Relaxed structures: amorphous SiO2/HfO2 with an oxide layer of 75% Ce and 25% Nd

Each slab has the added oxide between SiO2 below and HfO2 above. Learned potentials melted, quenched and relaxed it. DFT then relaxed only its middle, for up to 12 steps.

A slab (Ce6Hf24Nd2O111Si24), relaxed in r2SCAN:
167
Lattice="10.5 0 0 0 10.5 0 0 0 29" pbc="T T F"
O 4.05 3.231 5.023
O 6.595 4.036 5.096
O 1.349 4.02 5.276
O 7.47 6.649 5.287
O 6.12 1.372 5.433
O 5.039 7.69 5.441
O 3.249 5.728 5.506
Si 5.555 2.891 5.608
O 6.96 9.418 5.643
O 9.084 4.483 5.695
Si 2.902 4.169 5.756
Si 7.578 5.099 5.86
Si 6.583 7.89 5.923
O 8.576 0.774 6.115
Si 0.034 3.964 6.26
Si 3.808 7.034 6.27
Si 7.029 0.372 6.369
O 2.605 8.134 6.38
O 0.008 2.388 6.648
O 0.534 10.145 6.612
Si 9.966 0.881 6.925
O 5.448 2.96 7.215
O 2.979 3.756 7.347
Si 1.488 8.949 7.266
O 6.995 5.216 7.396
O 0.316 5.029 7.452
O 6.71 7.757 7.547
O 4.504 6.445 7.644
O 0.514 7.755 7.822
O 6.599 0.377 7.994
Si 6.077 6.374 8.114
Si 4.164 3.02 8.171
O 2.411 9.719 8.352
O 9.461 0.794 8.454
Si 0.559 6.25 8.463
O 3.743 1.508 8.58
O 2.092 6.127 8.987
Si 2.599 0.585 9.228
O 1.256 1.469 9.363
O 4.478 3.872 9.494
Si 6.793 0.268 9.614
O 6.219 6.172 9.706
Si 10.236 1.153 9.845
O 10.059 6.259 9.769
O 3.752 8.106 9.995
O 6.961 1.839 10.062
O 5.38 10.149 10.1
Si 2.805 6.854 10.242
O 7.837 9.818 10.388
O 9.505 2.431 10.463
O 2.994 0.061 10.719
O 7.856 4.324 10.755
Si 4.192 9.437 10.854
O 10.369 0.016 11.036
Si 7.987 2.699 10.991
Si 4.109 4.239 11.025
Si 6.696 5.395 11.055
O 3.532 5.747 11.105
Si 0.205 6.348 11.238
O 1.523 7.325 11.181
O 3.097 3.23 11.688
O 5.542 4.473 11.788
O 0.367 4.911 11.989
O 7.028 6.557 12.147
Nd 8.182 8.731 12.336
O 4.409 8.992 12.377
O 7.764 2.26 12.519
Si 0.22 0.347 12.61
O 9.936 6.987 12.591
O 0.584 1.885 12.898
O 1.65 10.155 13.041
O 4.822 1.643 13.338
Ce 2.758 1.845 13.289
Si 0.116 5.614 13.468
O 9.576 10.16 13.544
Ce 2.717 8.353 13.711
O 1.635 6.043 13.885
O 4.147 6.148 14.017
Hf 6.185 6.288 14.117
Ce 6.599 2.305 14.347
O 7.461 7.875 14.468
O 7.007 4.612 14.591
O 9.829 5.007 14.659
Si 2.896 5.467 14.799
O 3 3.865 14.852
O 1.231 8.576 15.354
O 3.79 8.629 15.356
O 1.993 1.435 15.519
O 8.35 2.464 15.528
Nd 0.087 10.476 15.85
O 4.983 1.979 16.063
O 5.902 6.657 16.082
Hf 8.59 4.372 16.163
O 2.593 6.112 16.243
O 6.47 9.886 16.278
Hf 7.414 8.133 16.523
Hf 3.103 2.675 16.578
Hf 2.544 8.312 16.957
O 8.688 6.482 17.056
O 6.899 4.377 17.269
O 8.94 9.409 17.289
Hf 5.484 0.545 17.492
O 1.574 9.98 17.555
O 3.992 4.339 17.71
Hf 5.525 5.745 17.825
O 1.679 3.523 17.88
O 9.295 3.644 17.944
O 4.041 9.537 17.938
O 1.091 7.26 18.094
O 3.747 1.597 18.273
O 6.893 1.735 18.296
Hf 2.152 5.55 18.311
O 3.83 6.973 18.358
O 6.43 7.447 18.491
Hf 7.557 3.539 19.063
Ce 8.435 0.076 19.218
Hf 2.332 0.244 19.232
O 0.368 0.98 19.209
Ce 9.51 6.834 19.155
O 6.146 9.988 19.262
O 5.782 4.41 19.547
O 0.501 5.234 19.527
Hf 4.868 8.477 19.461
Hf 4.048 3.432 19.642
Ce 0.299 3.085 19.731
O 3.019 5.018 20.093
O 8.329 5.246 20.052
O 8.581 8.724 20.1
O 8.563 2.106 20.169
O 2.98 9.065 20.16
O 2.588 2.041 20.267
O 4.395 0.105 21.805
O 9.643 0.106 21.798
O 4.392 3.601 21.805
O 9.642 3.602 21.8
O 4.39 7.099 21.799
O 9.639 7.101 21.794
O 1.865 0.104 21.999
O 7.112 0.1 21.995
O 1.862 3.602 21.999
O 7.111 3.599 21.998
O 1.859 7.102 21.988
O 7.11 7.101 21.988
Hf 2.979 1.854 22.289
Hf 8.228 1.851 22.282
Hf 2.976 5.354 22.283
Hf 8.226 5.351 22.277
Hf 2.976 8.851 22.28
Hf 8.226 8.851 22.275
Hf 0.389 0.101 23.386
Hf 5.64 0.098 23.39
Hf 0.387 3.602 23.388
Hf 5.64 3.6 23.39
Hf 0.387 7.101 23.38
Hf 5.639 7.099 23.383
O 6.784 1.848 23.809
O 1.533 1.852 23.813
O 4.342 1.854 23.769
O 9.59 1.854 23.76
O 1.531 5.354 23.807
O 4.34 5.354 23.76
O 6.784 5.352 23.805
O 9.589 5.357 23.756
O 1.534 8.849 23.805
O 4.342 8.85 23.755
O 6.785 8.847 23.805
O 9.591 8.852 23.75

A slab (Ce6Hf24Nd2O111Si24), relaxed in r2SCAN:
167
Lattice="10.5 0 0 0 10.5 0 0 0 29" pbc="T T F"
O 5.556 5.339 5.008
O 2.915 6.08 5.035
O 3.831 10.454 5.047
O 4.749 7.971 5.129
O 6.627 9.704 5.151
O 1.243 9.675 5.282
Si 4.431 6.442 5.513
O 7.293 3.114 5.56
O 9.223 9.119 5.55
Si 5.069 9.499 5.587
O 1.045 4.351 5.669
O 0.517 7.113 5.667
Si 2.395 0.167 5.846
O 1.891 1.73 5.9
Si 1.555 5.878 5.924
O 9.864 2.401 5.971
Si 6.113 4.17 6.006
Si 0.204 8.68 6.059
Si 7.862 9.688 6.228
Si 0.844 2.901 6.405
Si 8.362 2.306 6.537
O 4.822 3.277 6.479
O 8.015 0.734 6.717
O 4.457 6.346 7.127
O 5.171 9.845 7.186
O 6.718 4.893 7.345
O 2.683 10.059 7.332
O 7.599 8.615 7.443
O 1.917 5.953 7.505
O 0.293 8.938 7.666
O 8.348 3.036 8.008
O 0.941 3.118 8.018
Si 4.509 2.993 8.058
Si 3.371 5.82 8.19
Si 4.021 10.445 8.168
O 3.85 1.557 8.257
Si 7.117 3.914 8.589
O 3.652 4.265 8.608
O 0.449 0.798 8.889
O 5.868 2.961 8.947
Si 7.92 8.507 9.014
Si 0.065 9.742 9.099
Si 0.641 2.319 9.376
O 8.6 7.071 9.393
O 8.97 9.663 9.402
O 3.627 6.574 9.594
O 4.111 9.707 9.587
O 6.52 8.659 9.777
O 7.363 4.8 9.893
O 1.93 2.654 10.307
O 9.859 2.795 10.259
O 0.817 9.284 10.475
Si 8.332 5.977 10.558
Si 5.285 9.261 10.624
O 9.697 5.274 11.082
Ce 4.992 5.87 11.081
O 5.71 0.155 11.333
Si 9.752 3.704 11.615
O 7.287 6.55 11.624
O 4.942 8.088 11.704
Si 1.895 2.394 11.912
O 1.672 0.808 12.049
Si 0.845 9.894 12.023
O 0.572 3.244 12.507
O 8.402 3.541 12.461
O 9.853 10.326 12.525
O 3.208 2.896 12.669
Si 5.728 0.366 12.937
O 5.13 5.566 12.971
O 1.515 8.943 13.129
O 6.075 1.886 13.415
O 6.8 9.789 13.518
O 4.272 0.101 13.579
Nd 6.545 7.417 13.624
O 8.836 7.917 13.885
Ce 7.43 3.477 14.378
Ce 8.882 10.118 14.393
O 0.256 6.027 14.544
O 8.883 1.907 14.635
Ce 4.01 2.301 14.632
O 8.003 5.692 14.713
Si 9.313 6.686 14.848
Nd 2.844 9.311 14.86
O 2.232 1.04 15.12
Ce 0.494 2.238 15.429
O 2.255 3.766 15.361
O 5.537 3.499 15.504
O 5.236 8.281 15.552
Hf 1.447 5.42 16.026
O 2.657 7.082 15.968
O 10.223 0.222 16.152
O 4.852 0.306 16.22
O 7.49 9.842 16.174
O 10.168 4.007 16.29
O 9.462 7.397 16.309
Si 5.928 9.579 16.282
Ce 4.133 7.203 17.587
O 3.034 5.2 17.746
O 3.025 9.3 17.777
O 0.543 2.085 17.944
O 3.211 2.115 17.942
O 8.518 2.126 17.945
O 5.7 9.156 17.902
O 5.635 5.475 17.969
O 0.582 5.655 17.964
Hf 9.771 0.438 18.121
O 5.704 2.099 18.139
O 8.488 5.497 18.107
O 0.158 9.039 18.217
Hf 4.307 0.441 18.296
Hf 9.601 3.816 18.312
Hf 9.711 7.192 18.252
Hf 4.456 3.771 18.364
O 8.108 0.071 19.314
O 2.873 7.299 19.435
O 8.118 7.555 19.41
Hf 7.122 2.007 19.497
Hf 1.824 2.086 19.541
Hf 6.975 5.582 19.494
Hf 1.749 9.076 19.474
Hf 1.858 5.535 19.573
Hf 6.806 9.025 19.628
O 2.886 0.325 19.787
O 8.118 3.771 19.802
O 0.374 0.423 19.938
O 0.414 3.842 19.934
O 2.995 3.809 19.851
O 5.598 0.29 19.991
O 5.64 3.881 20.009
O 0.419 7.214 20.021
O 5.653 7.304 19.992
O 6.794 2.066 21.65
O 1.544 2.066 21.652
O 1.546 5.566 21.654
O 6.795 5.567 21.651
O 1.548 9.061 21.656
O 6.796 9.064 21.652
O 4.268 2.074 21.845
O 9.517 2.065 21.844
O 4.266 5.576 21.847
O 9.518 5.569 21.848
O 4.268 9.071 21.847
O 9.52 9.065 21.847
Hf 0.133 0.316 22.134
Hf 5.383 0.322 22.133
Hf 0.133 3.817 22.134
Hf 5.383 3.825 22.133
Hf 0.137 7.317 22.139
Hf 5.385 7.323 22.136
Hf 2.797 2.072 23.235
Hf 8.045 2.065 23.234
Hf 2.797 5.573 23.239
Hf 8.048 5.566 23.236
Hf 2.8 9.07 23.24
Hf 8.049 9.065 23.236
O 1.502 0.322 23.609
O 6.75 0.32 23.608
O 1.501 3.822 23.609
O 6.751 3.82 23.608
O 1.506 7.317 23.615
O 6.756 7.318 23.61
O 3.943 0.323 23.658
O 9.193 0.316 23.658
O 3.944 3.824 23.66
O 9.193 3.814 23.657
O 3.949 7.324 23.666
O 9.198 7.318 23.664

A slab (Ce6Hf24Nd2O111Si24), relaxed in r2SCAN:
167
Lattice="10.5 0 0 0 10.5 0 0 0 29" pbc="T T F"
O 7.792 6.409 5.031
O 9.318 0.576 5.144
O 5.131 6.697 5.139
O 4.4 3.028 5.221
O 6.5 4.325 5.184
O 0.735 9.336 5.168
O 9.634 3.344 5.314
O 1.735 3.892 5.406
O 2.828 7.731 5.428
O 7.236 1.981 5.469
O 10.344 5.91 5.522
Si 6.416 5.857 5.605
Si 8.843 1.992 5.804
Si 5.953 2.95 5.785
O 9.013 8.357 5.784
Si 0.259 4.372 5.925
Si 9.833 9.723 5.88
Si 9.035 6.769 5.986
Si 2.049 9.017 6.025
Si 3.193 3.701 6.134
O 2.794 10.474 6.133
Si 3.943 6.858 6.241
O 3.531 5.275 6.615
O 6.294 5.914 7.234
O 3.059 2.506 7.256
O 9.304 1.963 7.373
O 5.747 2.725 7.374
Si 2.815 0.906 7.486
O 4.352 7.884 7.477
O 1.593 8.544 7.508
O 9.842 10.011 7.48
O 0.318 4.396 7.552
O 8.743 6.346 7.559
Si 10.226 0.905 8.207
O 1.346 0.961 8.176
Si 7.461 5.685 8.336
O 3.918 0.04 8.371
O 7.516 4.09 8.653
Si 4.214 8.936 8.711
Si 6.328 2.997 8.851
Si 0.597 5.005 9.026
O 1.133 6.534 9.006
Si 1.451 8.092 9.048
O 6.954 1.713 9.6
O 2.932 8.457 9.668
O 9.935 0.921 9.807
O 5.092 3.54 9.763
O 1.682 4.154 9.841
O 9.703 4.89 9.771
O 5.415 8.961 9.761
O 7.435 6.193 9.899
O 0.349 8.904 9.897
Si 8.576 5.332 10.82
Si 10.411 10.173 10.811
O 2.913 2.228 10.958
Si 4.323 3.095 11.123
Si 1.999 3.639 11.362
Ce 7.643 1.578 11.567
O 9.037 9.981 11.606
O 1.171 0.077 11.749
O 8.171 3.977 11.659
O 9.21 6.508 11.749
Ce 4.524 9.659 11.654
O 3.483 4.321 11.851
O 5.343 2.308 12.104
O 6.548 10.457 12.123
O 0.81 3.804 12.387
Ce 7.665 8.133 12.399
O 5.449 8.2 12.616
O 2.993 9.258 13.187
Si 1.742 10.322 13.274
O 7.383 6.157 13.384
Nd 9.591 5.018 13.713
O 2.401 1.125 13.953
O 8.465 8.972 14.117
O 0.507 9.723 14.115
Ce 4.428 2.753 14.348
O 5.308 4.589 14.271
O 10.318 7.158 14.589
Si 6.468 5.696 14.663
Si 9.907 8.751 14.807
O 5.779 6.962 15.293
O 6.408 2.088 15.403
Nd 4.408 8.613 15.528
O 7.524 4.902 15.607
O 4.378 0.734 15.691
O 10.321 4.67 15.818
O 0.414 1.761 15.887
O 3.026 3.092 15.883
Hf 2.244 1.077 16.143
Si 5.913 0.852 16.328
O 6.326 9.766 16.291
O 9.956 8.872 16.407
O 2.463 9.558 16.499
Hf 0.247 6.683 16.617
O 2.026 5.899 16.874
Hf 10.144 3.107 17.057
O 4.732 5.579 17.541
Ce 6.464 4.268 17.596
Hf 3.052 4.382 17.669
O 6.19 1.075 17.923
O 8.299 3.133 17.943
O 4.595 8.187 17.906
O 4.634 3.102 18.015
O 9.539 6.085 18.013
O 2.643 1.093 18.12
O 8.019 8.2 18.137
O 0.997 7.972 18.155
O 9.952 1.092 18.265
O 1.174 3.48 18.253
Hf 6.398 9.385 18.482
Hf 9.819 9.421 18.498
Hf 2.746 9.367 18.567
O 6.571 5.594 19.33
Hf 4.665 6.714 19.425
O 4.528 10.266 19.357
O 8.025 10.344 19.369
Hf 4.625 1.735 19.541
O 3.101 5.328 19.501
O 1.093 10.154 19.502
Hf 1.141 1.682 19.612
Hf 8.242 1.796 19.563
Hf 8.269 6.731 19.623
Ce 0.985 6.185 19.697
O 6.417 2.622 20.087
O 3.013 7.947 20.058
O 6.3 8.043 20.081
O 9.773 8.145 20.129
O 2.902 2.586 20.192
O 9.93 2.641 20.228
O 9.75 5.451 20.339
O 1.151 1.568 21.794
O 4.648 1.569 21.794
O 8.149 1.57 21.796
O 1.151 6.82 21.786
O 4.651 6.821 21.786
O 8.152 6.821 21.788
O 1.151 4.095 21.984
O 4.648 4.095 21.981
O 8.149 4.097 21.983
O 1.15 9.347 21.983
O 4.656 9.348 21.983
O 8.154 9.35 21.98
Hf 2.899 2.978 22.276
Hf 6.398 2.981 22.273
Hf 9.899 2.98 22.275
Hf 2.903 8.232 22.266
Hf 6.404 8.232 22.267
Hf 9.901 8.232 22.269
Hf 1.151 0.315 23.378
Hf 4.653 0.316 23.377
Hf 8.152 0.316 23.377
Hf 1.152 5.568 23.371
Hf 4.65 5.568 23.369
Hf 8.151 5.569 23.371
O 6.396 1.613 23.75
O 9.903 1.611 23.75
O 2.899 6.861 23.739
O 6.401 6.864 23.741
O 9.903 6.862 23.743
O 2.898 1.609 23.752
O 2.901 4.419 23.801
O 6.398 4.423 23.795
O 9.9 4.421 23.798
O 2.903 9.666 23.797
O 6.406 9.669 23.799
O 9.899 9.667 23.802

A slab (Ce6Hf24Nd2O111Si24), relaxed in r2SCAN:
167
Lattice="10.5 0 0 0 10.5 0 0 0 30" pbc="T T F"
O 3.676 7.601 5.492
O 3.082 10.198 5.625
O 5.307 5.463 5.707
O 2.122 2.226 5.788
O 2.661 4.949 5.782
O 0.123 4.007 5.983
O 5.762 9.239 5.998
Si 3.829 6.07 6.089
O 0.396 0.261 6.216
O 7.866 4.524 6.241
O 7.292 7.121 6.232
Si 4.127 9.036 6.171
O 8.884 2.026 6.341
Si 1.704 3.715 6.345
O 8.358 9.813 6.295
Si 1.979 0.696 6.364
Si 6.698 5.622 6.588
Si 9.169 3.607 6.666
Si 7.172 8.71 6.664
Si 9.377 0.523 6.794
O 3.804 6.419 7.672
O 4.008 9.13 7.787
O 1.901 3.538 7.948
O 2.336 0.606 7.959
O 6.119 5.39 8.139
O 9.402 3.874 8.251
O 7.287 8.563 8.298
O 9.405 0.626 8.421
O 8.967 6.445 8.535
Si 3.455 10.267 8.783
Si 4.685 5.792 8.863
Si 9.754 5.168 9.156
O 0.86 5.498 9.208
Si 8.414 7.812 9.209
O 4.608 0.813 9.305
Si 2.043 4.319 9.34
O 3.61 4.732 9.503
O 7.202 0.338 9.722
O 9.352 9.018 9.692
Si 8.809 0.079 9.788
O 2.686 9.498 9.951
O 5.058 6.729 10.111
Si 5.817 0.715 10.414
O 7.612 7.345 10.512
O 1.763 3.281 10.579
O 9.303 4.936 10.726
O 9.352 0.862 11.102
O 5.965 2.124 11.242
Si 6.288 6.691 11.158
Si 2.13 9.824 11.406
O 6.799 5.173 11.524
O 5.455 10.082 11.541
O 2.559 0.893 11.743
O 0.588 9.66 11.673
Si 2.358 2.524 11.88
Si 8.358 5.059 12.062
O 3.812 3.276 12.239
O 2.723 8.642 12.323
Si 9.785 10.355 12.34
O 8.613 9.277 12.381
O 5.983 7.503 12.489
Si 5.234 2.572 12.618
O 8.482 3.752 13.044
O 8.652 6.318 13.083
Si 5.408 10.228 13.153
O 1.593 2.738 13.269
O 4.8 1.218 13.421
Hf 7.603 8.081 13.558
O 6.004 3.453 13.727
O 10.182 0.44 13.792
Si 3.128 8.221 13.811
O 4.395 9.255 13.974
O 3.277 6.67 14.138
O 6.726 10.016 14.05
Si 7.554 3.47 14.374
Ce 2.726 4.301 14.605
Nd 1.933 0.789 14.863
O 9.086 8.326 14.986
O 7.932 2.112 15.147
O 2.181 8.715 15.054
O 6.367 7.492 15.189
O 7.596 4.731 15.416
O 1.147 5.524 15.411
Ce 9.489 6.4 15.66
Ce 8.986 0.266 15.851
O 2.18 2.866 15.889
O 3.972 0.597 16.055
O 3.859 5.287 16.213
Ce 5.349 9.779 16.247
Hf 2.45 6.967 16.313
O 0.38 0.803 16.464
Ce 5.959 6.028 16.548
O 0.506 7.468 16.866
O 4.281 7.865 16.927
O 7.466 9.632 16.86
O 8.024 6.875 17.147
Nd 0.714 2.659 17.998
O 8.929 1.58 18.225
O 2.511 6.758 18.421
O 2.704 1.482 18.46
O 5.908 1.708 18.547
O 9.269 4.211 18.517
O 5.87 4.274 18.474
O 2.565 4.079 18.6
Hf 7.63 8.392 18.606
O 5.671 9.472 18.616
O 9.38 9.536 18.558
O 2.465 9.329 18.77
Hf 4.13 2.773 18.924
Hf 7.609 2.906 18.91
O 6.035 6.967 18.888
Ce 0.544 8.138 18.946
Hf 4.104 8.09 19.067
O 8.861 7.081 19.579
O 0.58 1.388 19.961
Hf 2.37 0.335 20.119
Hf 9.346 0.4 20.082
Hf 2.375 5.366 20.1
Hf 5.872 0.333 20.171
Hf 9.537 5.309 20.187
Hf 5.755 5.429 20.183
O 0.732 6.536 20.333
O 4.063 6.603 20.445
O 4.158 1.468 20.481
O 7.646 1.596 20.459
O 7.561 9.462 20.491
O 0.686 4.111 20.633
O 4.221 4.092 20.591
O 7.595 4.366 20.565
O 4.194 9.424 20.662
O 0.59 9.507 20.671
O 2.394 0.086 22.283
O 5.894 0.089 22.277
O 9.385 0.088 22.279
O 2.396 5.338 22.287
O 5.898 5.34 22.289
O 9.387 5.339 22.291
O 2.398 2.809 22.476
O 5.895 2.812 22.481
O 9.393 2.812 22.479
O 2.397 8.059 22.478
O 5.9 8.058 22.482
O 9.396 8.058 22.479
Hf 0.647 3.925 22.768
Hf 4.147 3.925 22.769
Hf 7.644 3.928 22.772
Hf 0.646 9.173 22.764
Hf 4.149 9.172 22.762
Hf 7.646 9.174 22.763
Hf 2.396 1.336 23.866
Hf 5.895 1.334 23.866
Hf 9.393 1.338 23.865
Hf 2.397 6.588 23.87
Hf 5.898 6.587 23.875
Hf 9.396 6.589 23.875
O 0.639 0.041 24.235
O 4.148 0.038 24.235
O 7.641 0.041 24.237
O 0.647 5.291 24.242
O 4.147 5.291 24.244
O 0.647 2.482 24.288
O 4.144 2.481 24.295
O 7.644 2.483 24.295
O 7.644 5.292 24.253
O 0.647 7.734 24.293
O 4.147 7.733 24.293
O 7.649 7.736 24.297

A slab (Ce6Hf24Nd2O111Si24), relaxed in r2SCAN:
167
Lattice="10.5 0 0 0 10.5 0 0 0 30" pbc="T T F"
O 2.317 4.683 5.475
O 10.159 4.002 5.637
O 4.77 3.497 5.668
O 4.715 6.122 5.745
O 7.372 3.883 6.027
Si 3.841 4.795 6.067
O 1.594 2.268 6.248
Si 1.159 3.825 6.263
O 6.919 7.622 6.279
O 6.469 1.469 6.5
O 2.811 0.039 6.621
Si 6.066 3.047 6.551
Si 8.874 3.632 6.589
O 8.157 9.908 6.622
Si 5.41 7.195 6.755
O 4.389 8.449 6.823
O 8.982 2.022 6.882
O 9.612 7.793 7.035
Si 7.846 0.887 7.178
Si 8.081 8.376 7.163
Si 2.26 1.358 7.397
Si 3.17 9.232 7.514
O 3.602 4.779 7.666
O 1.856 8.238 7.681
O 1.033 4.197 7.85
O 8.996 4.578 7.911
O 5.712 3.369 8.123
O 3.384 2.216 8.21
Si 0.318 7.854 8.156
O 5.585 6.609 8.27
O 1.217 0.791 8.5
Si 4.162 3.597 8.608
O 7.567 8.204 8.722
O 7.768 0.681 8.763
Si 10.361 4.846 8.764
O 0.245 6.421 8.93
O 3.718 9.927 8.89
O 10.392 9.069 9.133
Si 7.439 9.699 9.592
Si 0.415 0.081 9.705
Si 5.481 5.772 9.697
O 4.35 4.506 9.935
O 6.873 4.946 9.941
O 5.924 9.626 10.135
O 0.121 4.06 10.158
O 10.066 1.353 10.318
Si 4.375 9.931 10.358
O 8.433 9.633 10.841
O 5.235 6.811 10.863
O 4.279 0.932 10.988
O 1.336 10.204 10.984
Si 10.052 2.792 11.07
Si 7.812 4.733 11.214
O 8.905 5.908 11.178
O 8.506 3.255 11.308
O 3.559 8.983 11.469
O 1.156 7.648 11.743
Si 1.964 9.015 11.876
Ce 8.888 7.913 12.089
O 0.519 2.939 12.377
Si 4.851 1.226 12.478
O 5.391 2.742 12.484
Ce 1.169 5.435 12.493
O 6.875 4.824 12.604
O 3.063 5.494 12.667
O 5.949 0.143 12.989
Nd 5.183 6.503 13.04
O 7.219 7.779 13.007
Si 6.273 3.591 13.542
O 9.945 6.416 13.485
O 1.735 9.54 13.451
O 3.72 1.023 13.626
Nd 1.671 1.886 14.191
O 7.469 2.75 14.166
O 5.344 4.284 14.678
O 1.235 5.097 14.829
Ce 5.247 10.048 14.915
O 10.178 1.321 14.972
O 5.104 7.852 14.955
Si 1.586 8.927 14.958
O 2.538 7.662 15.256
Hf 10.046 6.164 15.415
O 0.091 8.365 15.38
O 7.16 0.248 15.825
Ce 8.731 2.38 15.802
O 8.105 6.375 15.872
O 2.431 2.905 16.118
O 1.962 10.082 16.054
O 4.542 1.245 16.332
O 9.969 4.165 16.304
Hf 3.996 7.331 16.605
Ce 4.776 3.301 16.795
Hf 1.525 4.481 16.824
O 3.399 5.332 16.989
O 4.482 9.261 16.984
Si 7.49 7.104 17.126
O 7.982 8.668 17.152
Si 7.693 10.258 17.248
O 0.463 6.504 17.256
O 5.92 6.667 17.356
O 6.905 2.806 17.459
O 8.964 0.723 17.624
Ce 0.598 8.584 17.691
Hf 3.403 0.299 17.827
O 2.601 7.8 18.284
O 3.616 2.244 18.533
O 1.472 0.051 18.595
O 6.782 0.108 18.553
O 8.015 6.628 18.598
O 1.317 3.885 18.909
Hf 7.998 2.014 19.067
O 8.718 3.83 19.229
O 4.857 4.324 19.337
Hf 6.085 5.837 19.361
O 4.237 10.208 19.544
O 10.02 8.896 19.677
O 4.908 7.253 19.913
Hf 3.069 3.526 20.013
O 9.799 1.67 20.143
Hf 3.004 7.345 20.243
Hf 10.286 3.848 20.313
Hf 0.66 0.184 20.367
Hf 8.863 7.247 20.368
Hf 5.981 10.347 20.366
O 10.169 5.805 20.512
O 6.85 1.682 20.67
O 2.466 5.455 20.71
O 1.916 1.964 20.801
O 7.347 5.762 20.841
O 7.258 8.859 20.785
O 1.954 8.975 20.837
O 3.488 0.2 22.415
O 8.739 0.193 22.422
O 3.486 3.701 22.419
O 8.737 3.698 22.422
O 3.482 7.209 22.417
O 8.733 7.197 22.421
O 0.962 0.201 22.61
O 6.213 0.199 22.615
O 0.961 3.701 22.61
O 6.213 3.7 22.616
O 0.957 7.202 22.61
O 6.208 7.2 22.613
Hf 7.328 1.949 22.908
Hf 2.078 1.951 22.9
Hf 2.075 5.453 22.901
Hf 7.325 5.452 22.907
Hf 7.327 8.949 22.906
Hf 2.077 8.951 22.899
Hf 4.741 0.198 24
Hf 9.996 0.197 24.002
Hf 4.741 3.699 24.003
Hf 9.993 3.698 24.003
Hf 4.738 7.201 24.001
Hf 9.991 7.199 24.003
O 0.642 1.948 24.423
O 5.89 1.949 24.429
O 3.449 1.952 24.372
O 8.702 1.951 24.378
O 0.64 5.45 24.426
O 3.446 5.455 24.372
O 5.886 5.45 24.429
O 8.7 5.452 24.377
O 0.642 8.95 24.426
O 5.889 8.947 24.428
O 8.7 8.949 24.379
O 3.448 8.956 24.372
